Relaxed structures from a DFT study of these cases:
- N in place of one Cu atom in the top plane of the Cu(110) surface
- N in place of one Cu atom 1.2 Å below the Cu(110) surface
- N in place of one Cu atom 2.5 Å below the Cu(110) surface
- N in place of one Cu atom 3.7 Å below the Cu(110) surface

They can include metastable forms, forms that only their symmetry keeps from distorting, and reference structures, such as a clean host or a free molecule. Many lattices were held, and may come from another functional. Learned potentials proposed many of the starting structures, and made any amorphous part.

A slab (53 Cu and 1 N atoms), relaxed in rev-vdW-DF2 with the first 18 atoms held:
54
Lattice="7.6515 0 0 -2.5505 7.2139 0 0 0 23.7" pbc="T T F"
Cu 0 0 5.5
Cu 3.401 1.202 5.5
Cu -0.85 2.405 5.5
Cu 2.551 3.607 5.5
Cu -1.7 4.809 5.5
Cu 1.7 6.012 5.5
Cu 5.526 0.601 6.775
Cu 1.275 1.803 6.775
Cu 4.676 3.006 6.775
Cu 0.425 4.208 6.775
Cu 3.826 5.41 6.775
Cu -0.425 6.613 6.775
Cu 0 0 8.05
Cu 3.401 1.202 8.05
Cu -0.85 2.405 8.05
Cu 2.551 3.607 8.05
Cu -1.7 4.809 8.05
Cu 1.7 6.012 8.05
Cu 5.528 0.602 9.325
Cu 1.272 1.805 9.325
Cu 4.678 3.003 9.32
Cu 0.426 4.21 9.321
Cu 3.828 5.411 9.331
Cu -0.431 6.61 9.331
Cu 3.404 1.201 10.601
Cu -0.851 2.407 10.601
Cu 2.547 3.606 10.602
Cu 5.95 4.809 10.61
Cu 1.7 6.01 10.609
Cu -2.549 7.212 10.628
Cu 5.54 0.601 11.875
Cu 1.267 1.796 11.879
Cu 4.679 3.005 11.877
Cu 0.417 4.202 11.875
Cu 3.825 5.412 11.887
Cu -0.421 6.612 11.885
Cu 3.401 1.19 13.137
Cu 6.802 2.396 13.149
Cu 2.561 3.609 13.141
Cu -1.694 4.806 13.145
Cu 7.634 0.017 13.223
Cu 1.698 5.997 13.154
Cu 5.492 0.588 14.431
Cu 1.303 1.808 14.438
Cu 4.681 2.967 14.45
Cu 0.457 4.157 14.449
Cu 3.787 5.39 14.52
Cu -0.382 6.624 14.504
N -2.199 6.23 14.893
Cu 3.436 1.205 15.633
Cu 6.818 2.335 15.614
Cu 2.555 3.571 15.634
Cu 1.678 5.979 15.635
Cu -1.625 4.628 15.693

A slab (53 Cu and 1 N atoms), relaxed in rev-vdW-DF2 with the first 18 atoms held:
54
Lattice="7.6515 0 0 -2.5505 7.2139 0 0 0 23.7" pbc="T T F"
Cu 0 0 5.5
Cu 3.401 1.202 5.5
Cu -0.85 2.405 5.5
Cu 2.551 3.607 5.5
Cu -1.7 4.809 5.5
Cu 1.7 6.012 5.5
Cu 5.526 0.601 6.775
Cu 1.275 1.803 6.775
Cu 4.676 3.006 6.775
Cu 0.425 4.208 6.775
Cu 3.826 5.41 6.775
Cu -0.425 6.613 6.775
Cu 0 0 8.05
Cu 3.401 1.202 8.05
Cu -0.85 2.405 8.05
Cu 2.551 3.607 8.05
Cu -1.7 4.809 8.05
Cu 1.7 6.012 8.05
Cu 5.526 0.602 9.325
Cu 1.277 1.804 9.325
Cu 4.677 3.011 9.336
Cu 0.425 4.208 9.345
Cu 3.824 5.405 9.336
Cu -0.426 6.611 9.325
Cu 3.41 1.205 10.607
Cu -0.849 2.417 10.636
Cu 2.546 3.613 10.639
Cu -1.696 4.802 10.639
Cu 1.7 6 10.636
Cu 5.092 7.21 10.607
Cu 1.268 1.803 11.847
Cu -0.418 6.61 11.847
Cu 5.527 0.601 11.89
Cu 4.682 3.012 11.906
Cu 3.82 5.401 11.905
Cu 0.426 4.209 11.983
Cu 3.472 1.234 13.156
Cu 6.747 2.388 13.209
Cu 2.585 3.622 13.21
Cu 5.916 4.79 13.209
Cu 1.759 6.027 13.209
Cu 5.031 7.179 13.155
Cu 1.288 1.741 14.275
Cu -0.434 6.665 14.274
Cu 5.53 0.599 14.635
Cu 4.689 3.037 14.637
Cu 3.814 5.372 14.635
Cu 0.088 0.013 15.611
Cu 3.319 1.174 15.611
Cu -0.502 2.578 15.642
Cu 2.159 3.506 15.647
Cu -1.298 4.895 15.644
Cu 1.354 5.82 15.64
N 0.428 4.199 16.123

A slab (53 Cu and 1 N atoms), relaxed in rev-vdW-DF2 with the first 18 atoms held:
54
Lattice="7.6515 0 0 -2.5505 7.2139 0 0 0 23.7" pbc="T T F"
Cu 0 0 5.5
Cu 3.401 1.202 5.5
Cu -0.85 2.405 5.5
Cu 2.551 3.607 5.5
Cu -1.7 4.809 5.5
Cu 1.7 6.012 5.5
Cu 5.526 0.601 6.775
Cu 1.275 1.803 6.775
Cu 4.676 3.006 6.775
Cu 0.425 4.208 6.775
Cu 3.826 5.41 6.775
Cu -0.425 6.613 6.775
Cu 0 0 8.05
Cu 3.401 1.202 8.05
Cu -0.85 2.405 8.05
Cu 2.551 3.607 8.05
Cu -1.7 4.809 8.05
Cu 1.7 6.012 8.05
Cu 5.528 0.602 9.33
Cu 1.271 1.802 9.329
Cu 4.675 3.005 9.331
Cu 0.427 4.209 9.335
Cu 3.823 5.41 9.332
Cu -0.426 6.612 9.33
Cu 3.398 1.202 10.614
Cu -0.844 2.407 10.62
Cu 2.544 3.603 10.621
Cu 5.947 4.806 10.617
Cu 1.7 6.013 10.626
Cu -2.549 7.213 10.619
Cu 5.523 0.6 11.894
Cu 1.281 1.799 11.905
Cu 4.671 2.999 11.895
Cu 0.428 4.223 11.912
Cu 3.816 5.407 11.899
Cu -0.423 6.605 11.888
Cu 3.394 1.185 13.159
Cu -0.842 2.406 13.168
Cu 2.549 3.61 13.178
Cu 5.954 4.797 13.159
Cu 1.697 6.015 13.228
Cu 5.095 7.211 13.157
Cu -0.426 6.6 14.446
Cu 5.533 0.584 14.452
Cu 1.296 1.752 14.521
Cu 4.681 2.98 14.468
Cu 0.429 4.271 14.519
Cu 3.789 5.393 14.464
Cu 3.485 1.155 15.611
Cu 5.86 4.804 15.633
Cu 5.072 7.155 15.633
Cu 6.764 2.371 15.717
Cu 2.632 3.567 15.719
N 0.847 3.051 15.947

A slab (53 Cu and 1 N atoms), relaxed in rev-vdW-DF2 with the first 18 atoms held:
54
Lattice="7.6515 0 0 -2.5505 7.2139 0 0 0 23.7" pbc="T T F"
Cu 0 0 5.5
Cu 3.401 1.202 5.5
Cu -0.85 2.405 5.5
Cu 2.551 3.607 5.5
Cu -1.7 4.809 5.5
Cu 1.7 6.012 5.5
Cu 5.526 0.601 6.775
Cu 1.275 1.803 6.775
Cu 4.676 3.006 6.775
Cu 0.425 4.208 6.775
Cu 3.826 5.41 6.775
Cu -0.425 6.613 6.775
Cu 0 0 8.05
Cu 3.401 1.202 8.05
Cu -0.85 2.405 8.05
Cu 2.551 3.607 8.05
Cu -1.7 4.809 8.05
Cu 1.7 6.012 8.05
Cu 5.528 0.599 9.328
Cu 1.269 1.802 9.324
Cu 4.682 3.004 9.321
Cu 0.422 4.207 9.32
Cu 3.838 5.415 9.331
Cu -0.431 6.61 9.328
Cu 7.65 0.001 10.637
Cu 3.403 1.205 10.601
Cu 6.803 2.39 10.604
Cu 2.557 3.607 10.592
Cu 5.941 4.816 10.628
Cu 1.707 6.005 10.597
Cu 5.549 0.595 11.882
Cu 1.265 1.795 11.87
Cu 4.705 3.014 11.883
Cu 0.396 4.196 11.851
Cu 3.837 5.435 11.888
Cu -0.443 6.612 11.86
Cu 3.398 1.211 13.118
Cu 6.785 2.353 13.149
Cu 2.593 3.627 13.111
Cu 1.697 6.035 13.121
Cu 5.917 4.829 13.218
Cu 0.498 4.17 14.303
Cu 1.28 1.84 14.37
Cu -0.475 6.679 14.357
Cu 5.436 0.639 14.459
Cu 4.637 3.004 14.483
Cu 3.743 5.433 14.488
N 5.577 5.649 15.052
Cu 7.565 0.18 15.477
Cu 3.324 1.216 15.613
Cu -0.822 2.483 15.604
Cu 2.461 3.601 15.646
Cu 1.572 5.985 15.619
Cu -0.775 4.895 16.171

A slab (53 Cu and 1 N atoms), relaxed in rev-vdW-DF2 with the first 18 atoms held:
54
Lattice="7.6515 0 0 -2.5505 7.2139 0 0 0 23.7" pbc="T T F"
Cu 0 0 5.5
Cu 3.401 1.202 5.5
Cu -0.85 2.405 5.5
Cu 2.551 3.607 5.5
Cu -1.7 4.809 5.5
Cu 1.7 6.012 5.5
Cu 5.526 0.601 6.775
Cu 1.275 1.803 6.775
Cu 4.676 3.006 6.775
Cu 0.425 4.208 6.775
Cu 3.826 5.41 6.775
Cu -0.425 6.613 6.775
Cu 0 0 8.05
Cu 3.401 1.202 8.05
Cu -0.85 2.405 8.05
Cu 2.551 3.607 8.05
Cu -1.7 4.809 8.05
Cu 1.7 6.012 8.05
Cu 5.511 0.595 9.32
Cu 1.288 1.809 9.317
Cu 4.677 3.011 9.325
Cu 0.424 4.209 9.325
Cu 3.826 5.409 9.319
Cu -0.424 6.609 9.321
Cu 3.399 1.22 10.614
Cu 6.786 2.427 10.589
Cu 2.548 3.624 10.609
Cu 5.95 4.809 10.617
Cu 1.689 6.016 10.606
Cu -2.524 7.157 10.583
Cu 5.441 0.58 11.931
Cu 1.352 1.854 11.931
Cu 4.653 3.056 11.908
Cu 0.408 4.254 11.91
Cu 3.809 5.426 11.9
Cu -0.42 6.634 11.898
N -0.393 1.114 12.031
Cu 3.391 1.256 13.189
Cu 2.543 3.67 13.179
Cu 5.915 4.907 13.175
Cu 1.663 6.046 13.177
Cu 6.765 2.487 13.259
Cu 5.472 0.671 14.526
Cu 1.269 1.897 14.515
Cu 4.653 3.095 14.512
Cu 0.381 4.286 14.506
Cu 3.789 5.493 14.459
Cu -0.455 6.694 14.459
Cu -0.028 0.079 15.507
Cu 5.911 4.915 15.635
Cu 1.665 6.084 15.647
Cu 3.358 1.286 15.656
Cu 6.778 2.468 15.691
Cu 2.524 3.701 15.659

A slab (53 Cu and 1 N atoms), relaxed in rev-vdW-DF2 with the first 18 atoms held:
54
Lattice="7.6515 0 0 -2.5505 7.2139 0 0 0 23.7" pbc="T T F"
Cu 0 0 5.5
Cu 3.401 1.202 5.5
Cu -0.85 2.405 5.5
Cu 2.551 3.607 5.5
Cu -1.7 4.809 5.5
Cu 1.7 6.012 5.5
Cu 5.526 0.601 6.775
Cu 1.275 1.803 6.775
Cu 4.676 3.006 6.775
Cu 0.425 4.208 6.775
Cu 3.826 5.41 6.775
Cu -0.425 6.613 6.775
Cu 0 0 8.05
Cu 3.401 1.202 8.05
Cu -0.85 2.405 8.05
Cu 2.551 3.607 8.05
Cu -1.7 4.809 8.05
Cu 1.7 6.012 8.05
Cu 5.525 0.604 9.324
Cu 1.279 1.806 9.326
Cu 4.676 3.006 9.329
Cu 0.422 4.203 9.322
Cu 3.826 5.407 9.324
Cu -0.427 6.61 9.33
Cu 0.011 0.007 10.597
Cu 3.404 1.207 10.607
Cu 6.8 2.404 10.612
Cu 2.551 3.606 10.611
Cu 5.951 4.801 10.608
Cu 1.688 6.004 10.589
Cu 5.504 0.635 11.855
Cu 1.289 1.814 11.887
Cu 4.677 3.003 11.915
Cu 0.407 4.192 11.887
Cu 3.852 5.374 11.852
Cu -0.422 6.613 11.881
Cu 0.122 0.047 13.209
Cu 3.382 1.218 13.191
Cu 6.797 2.407 13.189
Cu 2.561 3.592 13.181
Cu -1.691 4.8 13.195
Cu 1.615 5.958 13.16
N 3.433 6.624 13.333
Cu 1.275 1.803 14.481
Cu 0.428 4.192 14.47
Cu -0.434 6.616 14.489
Cu 4.676 3.008 14.588
Cu 5.496 0.688 14.671
Cu 3.863 5.325 14.677
Cu 3.35 1.187 15.697
Cu -0.793 2.449 15.681
Cu 2.486 3.58 15.698
Cu -1.619 4.8 15.683
Cu 1.598 5.978 15.723

A slab (53 Cu and 1 N atoms), relaxed in rev-vdW-DF2 with the first 18 atoms held:
54
Lattice="7.6515 0 0 -2.5505 7.2139 0 0 0 23.7" pbc="T T F"
Cu 0 0 5.5
Cu 3.401 1.202 5.5
Cu -0.85 2.405 5.5
Cu 2.551 3.607 5.5
Cu -1.7 4.809 5.5
Cu 1.7 6.012 5.5
Cu 5.526 0.601 6.775
Cu 1.275 1.803 6.775
Cu 4.676 3.006 6.775
Cu 0.425 4.208 6.775
Cu 3.826 5.41 6.775
Cu -0.425 6.613 6.775
Cu 0 0 8.05
Cu 3.401 1.202 8.05
Cu -0.85 2.405 8.05
Cu 2.551 3.607 8.05
Cu -1.7 4.809 8.05
Cu 1.7 6.012 8.05
Cu 5.51 0.594 9.324
Cu 1.296 1.811 9.319
Cu 4.664 3.007 9.333
Cu 0.439 4.215 9.32
Cu 3.819 5.404 9.329
Cu -0.414 6.614 9.321
Cu 3.368 1.203 10.631
Cu -0.846 2.47 10.553
Cu 2.53 3.585 10.629
Cu -1.695 4.81 10.61
Cu 1.693 6.006 10.622
Cu -2.505 7.166 10.559
Cu 5.475 0.595 11.915
N -0.291 1.258 11.908
Cu 4.644 3.015 11.904
Cu 0.44 4.212 11.905
Cu 3.809 5.383 11.91
Cu -0.406 6.607 11.901
Cu 3.351 1.202 13.167
Cu 2.516 3.578 13.169
Cu -1.689 4.814 13.183
Cu 1.684 6.005 13.185
Cu -2.484 7.172 13.246
Cu -0.825 2.479 13.251
Cu 5.523 0.597 14.518
Cu 4.665 3.008 14.481
Cu 0.433 4.218 14.534
Cu 3.826 5.408 14.494
Cu -0.413 6.611 14.536
Cu 1.287 1.809 14.565
Cu 3.419 1.207 15.65
Cu 6.779 2.402 15.692
Cu 2.569 3.619 15.66
Cu 5.937 4.801 15.667
Cu 1.715 6.013 15.675
Cu 5.091 7.207 15.696

A slab (53 Cu and 1 N atoms), relaxed in rev-vdW-DF2 with the first 18 atoms held:
54
Lattice="7.6515 0 0 -2.5505 7.2139 0 0 0 23.7" pbc="T T F"
Cu 0 0 5.5
Cu 3.401 1.202 5.5
Cu -0.85 2.405 5.5
Cu 2.551 3.607 5.5
Cu -1.7 4.809 5.5
Cu 1.7 6.012 5.5
Cu 5.526 0.601 6.775
Cu 1.275 1.803 6.775
Cu 4.676 3.006 6.775
Cu 0.425 4.208 6.775
Cu 3.826 5.41 6.775
Cu -0.425 6.613 6.775
Cu 0 0 8.05
Cu 3.401 1.202 8.05
Cu -0.85 2.405 8.05
Cu 2.551 3.607 8.05
Cu -1.7 4.809 8.05
Cu 1.7 6.012 8.05
Cu 5.515 0.603 9.335
Cu 1.302 1.747 9.306
Cu 4.674 3.015 9.337
Cu 0.408 4.241 9.315
Cu 3.829 5.426 9.334
Cu -0.427 6.613 9.333
Cu 7.644 0.011 10.637
Cu 3.397 1.216 10.637
Cu 5.93 4.844 10.636
Cu 1.687 6.05 10.635
Cu 6.716 2.375 10.653
N 0.88 2.933 10.741
Cu 2.638 3.653 10.656
Cu 5.491 0.631 11.931
Cu 4.668 3.043 11.939
Cu 3.823 5.468 11.933
Cu -0.451 6.68 11.913
Cu 0.398 4.268 12.019
Cu -0.002 0.093 13.162
Cu 3.336 1.267 13.164
Cu 6.78 2.453 13.205
Cu 2.541 3.664 13.205
Cu -1.718 4.881 13.205
Cu 1.666 6.075 13.201
Cu 5.498 0.669 14.496
Cu 1.25 1.879 14.48
Cu 4.646 3.076 14.505
Cu 0.4 4.277 14.538
Cu 3.803 5.488 14.508
Cu -0.453 6.685 14.495
Cu -0.022 0.079 15.642
Cu 3.373 1.276 15.641
Cu 6.769 2.473 15.663
Cu 2.527 3.681 15.67
Cu 5.921 4.88 15.681
Cu 1.675 6.088 15.678
